Relaxed structures: Aea2 Si2CN4(100) on Ia-3 Sc2O3(100)

3 cells of Si2CN4(100) on 1 of Sc2O3(100), with [01-3] along [001]; the film is strained by −0.1% and −4.0% in the plane and +1.1% along its normal. The learned potential PET-MAD placed the film on the substrate, for up to three pairs of terminations. DFT then relaxed up to 6 Å on each side of the interface, with the rest of the substrate held and the rest of the film rigid, and the same atoms of each slab alone.

The interface (21 C, 84 N, 96 O, 64 Sc and 42 Si atoms), relaxed in r2SCAN+rVV10:
307
Lattice="9.8413 0 0 0 9.8413 0 0 0 53.76" pbc="T T F"
O 8.388 6.138 7.084
Sc 9.37 7.322 8.247
Sc 4.569 7.184 8.274
Sc 7.641 4.934 8.462
Sc 2.415 0.118 8.603
O 1.343 8.156 8.796
O 3.66 1.528 9.09
O 6.145 6.564 9.066
O 8.879 3.501 9.152
O 3.496 5.941 9.185
O 8.446 8.693 9.246
O 6.584 0.968 9.281
O 3.908 8.7 9.299
O 6.215 3.91 9.543
O 1.175 1.056 9.701
O 8.749 6.106 9.741
Sc 5.095 0.454 10.295
Sc 7.415 2.397 10.256
Sc 5.031 5.153 10.487
Sc 2.434 7.289 10.476
Sc 7.355 7.495 10.548
Sc 9.763 9.535 10.536
Sc 2.573 2.319 10.584
Sc 9.694 4.529 10.645
O 3.891 3.724 11.428
O 1.097 6.072 11.398
O 5.934 8.697 11.428
O 8.801 1.177 11.46
O 1.532 8.728 11.706
O 3.427 1.044 11.796
O 1.197 3.401 11.756
O 8.313 3.835 11.842
O 6.449 6.015 11.779
O 3.746 6.428 11.85
O 6.106 1.559 11.856
O 8.649 8.365 11.94
Sc 7.33 0.061 12.591
Sc 2.495 4.914 12.577
Sc 4.619 2.433 12.941
Sc 9.478 2.442 12.944
Sc 0.35 7.385 12.941
Sc 5.262 7.389 12.922
Sc 7.369 4.925 13.301
Sc 2.473 9.826 13.278
O 1.17 1.522 13.994
O 6.091 3.399 13.994
O 8.671 6.442 13.994
O 3.75 8.32 13.994
O 8.32 1.066 14.098
O 3.399 3.855 14.098
O 1.522 5.987 14.098
O 6.442 8.775 14.098
O 3.855 1.17 14.45
O 8.775 3.75 14.45
O 5.987 6.091 14.45
O 1.066 8.671 14.45
Sc 0 0.351 15.389
Sc 2.46 2.46 15.389
Sc 7.381 2.46 15.389
Sc 4.921 4.57 15.389
Sc 0 5.272 15.389
Sc 2.46 7.381 15.389
Sc 7.381 7.381 15.389
Sc 4.921 9.49 15.389
O 5.987 1.17 16.327
O 1.066 3.75 16.327
O 3.855 6.091 16.327
O 8.775 8.671 16.327
O 1.522 1.066 16.679
O 6.442 3.855 16.679
O 8.32 5.987 16.679
O 3.399 8.775 16.679
O 8.671 1.522 16.783
O 3.75 3.399 16.783
O 1.17 6.442 16.783
O 6.091 8.32 16.783
Sc 7.381 0 17.498
Sc 2.46 4.921 17.498
Sc 0.351 2.46 17.849
Sc 5.272 2.46 17.849
Sc 4.57 7.381 17.849
Sc 9.49 7.381 17.849
Sc 2.46 0 18.2
Sc 7.381 4.921 18.2
O 3.75 1.522 18.915
O 8.671 3.399 18.915
O 6.091 6.442 18.915
O 1.17 8.32 18.915
O 6.442 1.066 19.019
O 1.522 3.855 19.019
O 3.399 5.987 19.019
O 8.32 8.775 19.019
O 1.066 1.17 19.37
O 5.987 3.75 19.37
O 8.775 6.091 19.37
O 3.855 8.671 19.37
Sc 4.921 0.351 20.309
Sc 2.46 2.46 20.309
Sc 7.381 2.46 20.309
Sc 0 4.57 20.309
Sc 4.921 5.272 20.309
Sc 2.46 7.381 20.309
Sc 7.381 7.381 20.309
Sc 0 9.49 20.309
O 8.775 1.17 21.248
O 3.855 3.75 21.248
O 1.066 6.091 21.248
O 5.987 8.671 21.248
O 3.399 1.066 21.599
O 8.32 3.855 21.599
O 6.442 5.987 21.599
O 1.522 8.775 21.599
O 6.091 1.522 21.703
O 1.17 3.399 21.703
O 3.75 6.442 21.703
O 8.671 8.32 21.703
Sc 7.37 0.021 22.4
Sc 2.484 4.903 22.4
Sc 4.56 2.437 22.779
Sc 9.484 2.445 22.764
Sc 0.373 7.411 22.754
Sc 5.237 7.371 22.783
Sc 7.367 4.915 23.119
Sc 2.477 9.809 23.137
O 1.176 1.473 23.763
O 6.078 3.416 23.798
O 8.303 1.074 23.913
O 3.39 3.799 23.903
O 1.583 6.045 23.864
O 8.695 6.427 23.896
O 6.384 8.802 23.9
O 3.728 8.289 23.995
O 3.873 1.097 24.312
O 8.742 3.751 24.282
O 6.011 6.1 24.271
O 1.066 8.672 24.28
Sc 0.164 5.274 25.016
Sc 7.36 7.538 25.096
Sc 9.822 0.318 25.222
Sc 2.463 2.361 25.164
Sc 7.348 2.476 25.196
Sc 4.903 4.59 25.215
Sc 2.381 7.405 25.394
Sc 4.878 9.35 25.378
O 1.092 3.739 25.944
O 3.665 5.97 25.94
O 5.995 1.094 26.13
O 8.681 8.729 26.063
O 1.418 1.115 26.467
O 6.32 3.733 26.522
O 1.011 6.364 26.45
O 6.193 8.266 26.503
O 8.573 1.555 26.603
O 3.705 3.292 26.587
Sc 2.389 5.028 27.122
O 3.695 8.614 27.164
Sc 7.35 9.712 27.192
Sc 5.192 2.429 27.435
Sc 0.36 2.513 27.366
O 1.533 3.687 28.507
Si 4.551 8.556 28.564
N 5.589 0.097 28.734
N 5.534 7.119 28.923
N 8.821 3.122 29.053
N 2.452 6.048 29.077
N 8.812 0.219 29.213
C 6.367 6.31 29.233
C 9.737 9.22 29.367
N 7.198 5.454 29.537
N 0.715 8.377 29.459
N 4.231 2.295 29.605
Si 8.245 1.742 29.65
Si 1.64 4.725 29.726
Si 2.164 7.432 29.952
N 3.441 8.571 30.043
Si 5.352 1.029 30.092
Si 8.474 4.469 30.072
C 3.444 3.011 30.235
N 6.788 1.893 30.43
N 0.126 5.245 30.365
N 2.654 3.732 30.786
N 4.924 0.441 31.631
N 1.752 7.004 31.616
Si 3.519 9.324 31.627
N 8.153 3.85 31.698
Si 0.291 6.134 31.819
N 2.12 0.477 31.869
Si 6.798 2.861 31.88
C 1.295 1.313 32.141
N 5.359 3.678 32.108
N 8.798 7.112 32.123
C 7.947 7.942 32.305
N 0.402 2.115 32.356
C 4.689 4.645 32.389
N 7.064 8.742 32.468
N 3.972 5.558 32.662
Si 6.101 0.234 32.872
Si 9.397 3.528 32.854
Si 2.88 6.825 32.893
N 0.497 4.935 33.037
N 3.738 8.277 33.001
N 7.027 1.651 33.056
N 5.406 0.032 34.419
N 8.686 3.312 34.419
N 2.126 6.593 34.419
Si 7.768 1.895 34.564
Si 1.207 5.175 34.564
Si 4.487 8.456 34.564
N 8.829 0.632 34.927
N 2.268 3.912 34.927
N 5.548 7.193 34.927
C 2.995 2.984 35.108
C 6.275 6.264 35.108
C 9.556 9.545 35.108
N 3.683 2.018 35.298
N 6.964 5.299 35.298
N 0.403 8.579 35.298
Si 5.134 1.206 35.631
Si 8.415 4.487 35.631
Si 1.854 7.767 35.631
N 6.566 2.116 35.77
N 0.005 5.396 35.77
N 3.286 8.677 35.77
N 4.93 0.478 37.182
N 8.21 3.758 37.182
N 1.649 7.039 37.182
Si 6.78 2.846 37.319
Si 0.219 6.126 37.319
Si 3.5 9.406 37.319
N 2.052 0.38 37.658
N 5.332 3.66 37.658
N 8.612 6.941 37.658
C 1.359 1.345 37.846
C 4.64 4.626 37.846
C 7.92 7.906 37.846
N 0.628 2.273 38.028
N 3.908 5.553 38.028
N 7.189 8.834 38.028
Si 6.129 0.256 38.388
Si 9.409 3.537 38.388
Si 2.848 6.817 38.388
N 7.054 1.67 38.529
N 0.493 4.95 38.529
N 3.773 8.231 38.529
N 5.406 0.032 39.925
N 8.686 3.312 39.925
N 2.126 6.593 39.925
Si 7.768 1.895 40.071
Si 1.207 5.175 40.071
Si 4.487 8.456 40.071
N 8.829 0.632 40.434
N 2.268 3.912 40.434
N 5.548 7.193 40.434
C 2.995 2.984 40.615
C 6.275 6.264 40.615
C 9.556 9.545 40.615
N 3.683 2.018 40.804
N 6.964 5.299 40.804
N 0.403 8.579 40.804
Si 5.134 1.206 41.138
Si 8.415 4.487 41.138
Si 1.854 7.767 41.138
N 6.566 2.116 41.277
N 0.005 5.396 41.277
N 3.286 8.677 41.277
N 4.945 0.449 42.667
N 8.226 3.729 42.667
N 1.665 7.01 42.667
Si 6.793 2.828 42.831
Si 0.232 6.109 42.831
Si 3.513 9.389 42.831
N 2.13 0.462 43.204
N 5.41 3.743 43.204
N 8.691 7.023 43.204
C 1.33 1.324 43.456
C 4.611 4.604 43.456
C 7.891 7.885 43.456
N 0.479 2.128 43.731
N 3.759 5.409 43.731
N 7.04 8.689 43.731
Si 6.102 0.238 43.923
Si 9.383 3.519 43.923
Si 2.822 6.799 43.923
N 7.044 1.647 44.048
N 0.483 4.927 44.048
N 3.763 8.207 44.048
N 5.196 0.183 45.401
N 8.476 3.464 45.401
N 1.916 6.744 45.401
Si 7.497 2.096 45.692
Si 0.936 5.377 45.692
Si 4.216 8.657 45.692
Si 4.948 1.662 46.185
N 3.378 2.186 46.168
C 2.688 3.193 46.221
Si 8.229 4.943 46.185
N 6.658 5.467 46.168
C 5.969 6.474 46.221
Si 1.668 8.223 46.185
N 0.097 8.747 46.168
C 9.249 9.754 46.221
N 8.499 0.831 46.273
N 1.938 4.111 46.273
N 5.218 7.392 46.273
N 6.231 2.477 46.704
N 9.511 5.757 46.704
N 2.95 9.037 46.704

The strained slab of Aea2 Si2CN4(100) alone (21 C, 84 N and 42 Si atoms), relaxed in r2SCAN+rVV10:
147
Lattice="9.8413 0 0 0 9.8413 0 0 0 32" pbc="T T F"
N 9.061 2.937 7.146
N 2.5 6.216 7.145
N 5.781 9.497 7.145
N 8.787 0.083 7.619
Si 8.252 1.645 7.643
N 4.144 1.905 7.558
C 3.223 2.66 7.6
N 2.226 3.363 7.625
Si 1.691 4.925 7.644
N 7.423 5.186 7.559
C 6.503 5.94 7.596
N 5.506 6.644 7.616
Si 4.971 8.205 7.642
N 0.864 8.466 7.558
C 9.784 9.221 7.597
Si 5.408 0.918 8.163
Si 8.687 4.199 8.163
Si 2.127 7.479 8.163
N 6.786 1.886 8.457
N 0.224 5.167 8.458
N 3.506 8.447 8.457
N 4.954 0.465 9.803
N 8.234 3.746 9.803
N 1.673 7.026 9.803
Si 6.823 2.808 9.928
Si 0.262 6.089 9.928
Si 3.542 9.369 9.928
N 2.132 0.447 10.098
N 5.413 3.727 10.098
N 8.693 7.008 10.1
C 1.353 1.321 10.395
C 4.634 4.602 10.395
C 7.914 7.882 10.395
N 0.527 2.153 10.668
N 3.808 5.434 10.668
N 7.088 8.714 10.668
Si 6.125 0.228 11.033
Si 9.406 3.508 11.033
Si 2.845 6.789 11.033
N 7.029 1.659 11.193
N 0.469 4.939 11.193
N 3.749 8.22 11.193
N 5.401 0.016 12.577
N 8.682 3.296 12.577
N 2.121 6.577 12.577
Si 7.763 1.879 12.723
Si 1.202 5.159 12.723
Si 4.482 8.439 12.723
N 8.824 0.616 13.086
N 2.263 3.896 13.086
N 5.544 7.177 13.086
C 2.99 2.968 13.267
C 6.271 6.248 13.267
C 9.551 9.529 13.267
N 3.679 2.002 13.456
N 6.959 5.283 13.456
N 0.398 8.563 13.456
Si 5.129 1.19 13.79
Si 8.41 4.471 13.79
Si 1.849 7.751 13.79
N 6.561 2.099 13.929
N 0 5.38 13.929
N 3.281 8.66 13.929
N 4.925 0.462 15.341
N 8.206 3.742 15.341
N 1.645 7.022 15.341
Si 6.775 2.829 15.478
Si 0.215 6.11 15.478
Si 3.495 9.39 15.478
N 2.047 0.364 15.817
N 5.327 3.644 15.817
N 8.608 6.925 15.817
C 1.354 1.329 16.005
C 4.635 4.609 16.005
C 7.915 7.89 16.005
N 0.623 2.257 16.187
N 3.903 5.537 16.187
N 7.184 8.818 16.187
Si 6.124 0.24 16.547
Si 9.405 3.52 16.547
Si 2.844 6.801 16.547
N 7.049 1.654 16.688
N 0.488 4.934 16.688
N 3.769 8.215 16.688
N 5.401 0.016 18.084
N 8.682 3.296 18.084
N 2.121 6.577 18.084
Si 7.763 1.879 18.23
Si 1.202 5.159 18.23
Si 4.482 8.439 18.23
N 8.824 0.616 18.593
N 2.263 3.896 18.593
N 5.544 7.177 18.593
C 2.99 2.968 18.774
C 6.271 6.248 18.774
C 9.551 9.529 18.774
N 3.679 2.002 18.963
N 6.959 5.283 18.963
N 0.398 8.563 18.963
Si 5.129 1.19 19.297
Si 8.41 4.471 19.297
Si 1.849 7.751 19.297
N 6.561 2.099 19.436
N 0 5.38 19.436
N 3.281 8.66 19.436
N 4.94 0.433 20.826
N 8.221 3.713 20.826
N 1.66 6.994 20.826
Si 6.788 2.812 20.989
Si 0.228 6.092 20.989
Si 3.508 9.373 20.989
N 2.125 0.446 21.363
N 5.406 3.727 21.363
N 8.686 7.007 21.363
C 1.326 1.308 21.615
C 4.606 4.588 21.615
C 7.887 7.869 21.615
N 0.474 2.112 21.89
N 3.755 5.393 21.89
N 7.035 8.673 21.89
Si 6.097 0.222 22.081
Si 9.378 3.503 22.081
Si 2.817 6.783 22.081
N 7.039 1.631 22.207
N 0.478 4.911 22.207
N 3.759 8.191 22.207
N 5.191 0.167 23.56
N 8.472 3.448 23.56
N 1.911 6.728 23.56
Si 7.492 2.08 23.851
Si 0.931 5.361 23.851
Si 4.212 8.641 23.851
Si 4.944 1.646 24.344
N 3.373 2.17 24.327
Si 8.224 4.927 24.344
N 6.653 5.45 24.327
Si 1.663 8.207 24.344
N 0.092 8.731 24.327
N 8.494 0.815 24.431
C 2.684 3.177 24.38
N 1.933 4.095 24.431
C 5.964 6.458 24.38
N 5.213 7.376 24.431
C 9.245 9.738 24.38
N 6.226 2.46 24.863
N 9.506 5.741 24.863
N 2.946 9.021 24.863

The interface (21 C, 84 N, 96 O, 64 Sc and 42 Si atoms), relaxed in r2SCAN+rVV10:
307
Lattice="9.8413 0 0 0 9.8413 0 0 0 53.76" pbc="T T F"
O 6.272 3.726 6.746
O 8.486 6.121 6.745
Sc 5.436 2.523 7.905
Sc 7.379 4.925 7.862
Sc 9.33 7.316 7.909
Sc 2.461 0.001 8.314
O 3.631 1.706 8.593
O 1.294 8.139 8.592
O 6.395 1.089 8.895
O 8.736 3.509 8.9
O 6.023 6.335 8.899
O 8.369 8.752 8.895
O 1.22 0.989 9.4
O 6.046 3.674 9.417
O 8.712 6.167 9.416
O 3.703 8.853 9.402
Sc 7.507 2.391 10.068
Sc 7.256 7.45 10.069
Sc 5.036 0.363 10.172
Sc 9.727 9.479 10.174
Sc 2.496 2.328 10.267
Sc 9.573 4.614 10.288
Sc 5.191 5.227 10.289
Sc 2.428 7.515 10.268
O 3.816 3.744 11.093
O 1.106 6.099 11.092
O 8.817 1.152 11.151
O 5.946 8.691 11.152
O 1.144 3.413 11.402
O 3.778 6.429 11.403
O 3.425 1.072 11.474
O 1.496 8.77 11.474
O 6.117 1.499 11.602
O 8.262 3.804 11.554
O 6.502 6.04 11.554
O 8.647 8.345 11.602
Sc 2.46 4.919 12.22
Sc 7.38 0 12.305
Sc 9.483 2.446 12.636
Sc 4.604 2.463 12.631
Sc 0.318 7.379 12.631
Sc 5.28 7.397 12.635
Sc 2.46 0 13.005
Sc 7.38 4.921 13.037
O 1.17 1.522 13.696
O 6.091 3.399 13.696
O 8.671 6.442 13.696
O 3.75 8.32 13.696
O 8.32 1.066 13.8
O 3.399 3.855 13.8
O 1.522 5.987 13.8
O 6.442 8.775 13.8
O 3.855 1.17 14.151
O 8.775 3.75 14.151
O 5.987 6.091 14.151
O 1.066 8.671 14.151
Sc 0 0.351 15.09
Sc 2.46 2.46 15.09
Sc 7.381 2.46 15.09
Sc 4.921 4.57 15.09
Sc 0 5.272 15.09
Sc 2.46 7.381 15.09
Sc 7.381 7.381 15.09
Sc 4.921 9.49 15.09
O 5.987 1.17 16.029
O 1.066 3.75 16.029
O 3.855 6.091 16.029
O 8.775 8.671 16.029
O 1.522 1.066 16.38
O 6.442 3.855 16.38
O 8.32 5.987 16.38
O 3.399 8.775 16.38
O 8.671 1.522 16.484
O 3.75 3.399 16.484
O 1.17 6.442 16.484
O 6.091 8.32 16.484
Sc 7.381 0 17.199
Sc 2.46 4.921 17.199
Sc 0.351 2.46 17.55
Sc 5.272 2.46 17.55
Sc 4.57 7.381 17.55
Sc 9.49 7.381 17.55
Sc 2.46 0 17.901
Sc 7.381 4.921 17.901
O 3.75 1.522 18.616
O 8.671 3.399 18.616
O 6.091 6.442 18.616
O 1.17 8.32 18.616
O 6.442 1.066 18.721
O 1.522 3.855 18.721
O 3.399 5.987 18.721
O 8.32 8.775 18.721
O 1.066 1.17 19.072
O 5.987 3.75 19.072
O 8.775 6.091 19.072
O 3.855 8.671 19.072
Sc 4.921 0.351 20.011
Sc 2.46 2.46 20.011
Sc 7.381 2.46 20.011
Sc 0 4.57 20.011
Sc 4.921 5.272 20.011
Sc 2.46 7.381 20.011
Sc 7.381 7.381 20.011
Sc 0 9.49 20.011
O 8.775 1.17 20.949
O 3.855 3.75 20.949
O 1.066 6.091 20.949
O 5.987 8.671 20.949
O 3.399 1.066 21.301
O 8.32 3.855 21.301
O 6.442 5.987 21.301
O 1.522 8.775 21.301
O 6.091 1.522 21.405
O 1.17 3.399 21.405
O 3.75 6.442 21.405
O 8.671 8.32 21.405
Sc 7.383 0.007 22.08
Sc 2.457 4.922 22.059
Sc 4.564 2.445 22.463
Sc 9.518 2.458 22.491
Sc 0.361 7.392 22.477
Sc 5.242 7.395 22.466
Sc 2.451 0.003 22.819
Sc 7.401 4.922 22.887
O 1.178 1.507 23.523
O 3.341 3.83 23.543
O 3.725 8.329 23.517
O 8.33 1.053 23.623
O 1.589 6.015 23.579
O 6.426 8.806 23.573
O 6.079 3.424 23.684
O 8.72 6.419 23.703
O 3.874 1.176 23.939
O 8.769 3.739 24.03
O 6.022 6.122 23.989
O 1.02 8.671 23.972
Sc 4.711 4.63 24.755
Sc 7.36 7.577 24.811
Sc 7.406 2.279 24.88
Sc 0.264 5.234 24.853
Sc 4.853 9.518 24.945
Sc 0.029 0.321 24.977
Sc 2.555 2.382 25.012
Sc 2.37 7.479 25.045
O 6.121 1.048 25.785
O 1.144 3.707 25.838
O 8.599 8.797 25.813
O 3.84 6.137 25.851
O 3.87 3.511 26.111
O 1.471 1.057 26.178
O 1.202 6.301 26.246
O 6.055 8.27 26.208
O 3.429 8.777 26.192
O 8.626 1.618 26.411
Sc 2.594 4.867 27.023
Sc 7.295 9.787 26.972
Sc 4.53 7.431 27.182
Sc 0.491 2.347 27.253
O 2.155 3.337 28.231
O 5.881 6.543 28.337
N 3.392 5.89 28.989
N 6.861 9.221 29.089
N 0.18 2.268 29.363
Si 4.965 6.226 29.601
Si 1.627 3.072 29.721
N 4.54 0.629 29.941
N 7.92 4.083 29.975
N 1.236 7.303 29.964
Si 5.563 9.167 30.193
C 3.652 1.382 30.265
C 6.846 4.562 30.269
Si 2.283 5.971 30.276
C 0.367 8.066 30.254
Si 7.912 9.629 30.322
Si 8.833 2.706 30.43
N 4.747 7.734 30.535
N 2.797 2.167 30.597
N 1.376 4.556 30.57
N 5.779 5.061 30.568
N 9.377 8.904 30.559
N 7.779 1.432 30.728
N 6.551 9.39 31.765
N 2.973 6.263 31.881
N 9.494 3.037 32.008
Si 3.861 7.708 32.024
Si 0.579 4.451 32.084
Si 7.014 1.197 32.218
N 9.527 5.866 32.326
N 2.893 9.091 32.259
C 2.02 0.017 32.609
N 5.747 2.167 32.65
C 8.641 6.574 32.713
C 5.102 3.176 32.832
N 1.18 0.805 32.961
N 4.473 4.165 33.043
N 7.791 7.322 33.116
Si 9.71 1.86 33.222
Si 3.121 5.174 33.203
Si 6.48 8.353 33.224
N 4.982 7.567 33.334
N 8.245 1.005 33.379
N 1.706 4.267 33.357
N 0.032 2.642 34.742
N 3.313 5.922 34.742
N 6.593 9.203 34.742
Si 8.011 0.28 34.888
Si 1.45 3.561 34.888
Si 4.731 6.841 34.888
N 2.713 2.499 35.251
N 5.993 5.78 35.251
N 9.274 9.06 35.251
C 3.641 1.772 35.432
C 6.922 5.053 35.432
C 0.361 8.333 35.432
N 4.607 1.084 35.621
N 7.887 4.365 35.621
N 1.326 7.645 35.621
Si 8.699 2.914 35.955
Si 2.138 6.194 35.955
Si 5.419 9.475 35.955
N 7.79 1.482 36.094
N 1.229 4.762 36.094
N 4.51 8.043 36.094
N 9.428 3.118 37.506
N 2.867 6.399 37.506
N 6.147 9.679 37.506
Si 7.06 1.268 37.643
Si 0.499 4.548 37.643
Si 3.78 7.829 37.643
N 6.245 2.716 37.982
N 9.526 5.996 37.982
N 2.965 9.277 37.982
C 2 0.128 38.17
C 5.28 3.408 38.17
C 8.561 6.689 38.17
N 1.072 0.859 38.352
N 4.353 4.14 38.352
N 7.633 7.42 38.352
Si 9.65 1.919 38.712
Si 3.089 5.199 38.712
Si 6.369 8.48 38.712
N 8.236 0.994 38.853
N 1.675 4.274 38.853
N 4.955 7.555 38.853
N 0.032 2.642 40.249
N 3.313 5.922 40.249
N 6.593 9.203 40.249
Si 8.011 0.28 40.395
Si 1.45 3.561 40.395
Si 4.731 6.841 40.395
N 2.713 2.499 40.758
N 5.993 5.78 40.758
N 9.274 9.06 40.758
C 3.641 1.772 40.939
C 6.922 5.053 40.939
C 0.361 8.333 40.939
N 4.607 1.084 41.128
N 7.887 4.365 41.128
N 1.326 7.645 41.128
Si 8.699 2.914 41.462
Si 2.138 6.194 41.462
Si 5.419 9.475 41.462
N 7.79 1.482 41.601
N 1.229 4.762 41.601
N 4.51 8.043 41.601
N 9.457 3.103 42.991
N 2.896 6.383 42.991
N 6.176 9.664 42.991
Si 7.078 1.255 43.154
Si 0.517 4.535 43.154
Si 3.797 7.816 43.154
N 6.163 2.638 43.528
N 9.444 5.918 43.528
N 2.883 9.198 43.528
C 2.021 0.157 43.78
C 5.301 3.437 43.78
C 8.582 6.718 43.78
N 1.216 1.008 44.055
N 4.497 4.288 44.055
N 7.777 7.569 44.055
Si 9.668 1.946 44.246
Si 3.107 5.226 44.246
Si 6.387 8.507 44.246
N 8.259 1.004 44.372
N 1.698 4.284 44.372
N 4.979 7.565 44.372
N 9.723 2.852 45.725
N 3.162 6.132 45.725
N 6.442 9.413 45.725
Si 7.809 0.551 46.016
Si 1.248 3.832 46.016
Si 4.529 7.112 46.016
N 4.439 1.39 46.492
C 3.432 2.079 46.545
Si 8.243 3.099 46.509
N 7.72 4.67 46.492
C 6.712 5.36 46.545
Si 1.683 6.38 46.509
N 1.159 7.951 46.492
C 0.151 8.64 46.545
Si 4.963 9.66 46.509
N 2.514 2.83 46.596
N 5.795 6.11 46.596
N 9.075 9.391 46.596
N 7.429 1.817 47.028
N 0.868 5.098 47.028
N 4.149 8.378 47.028
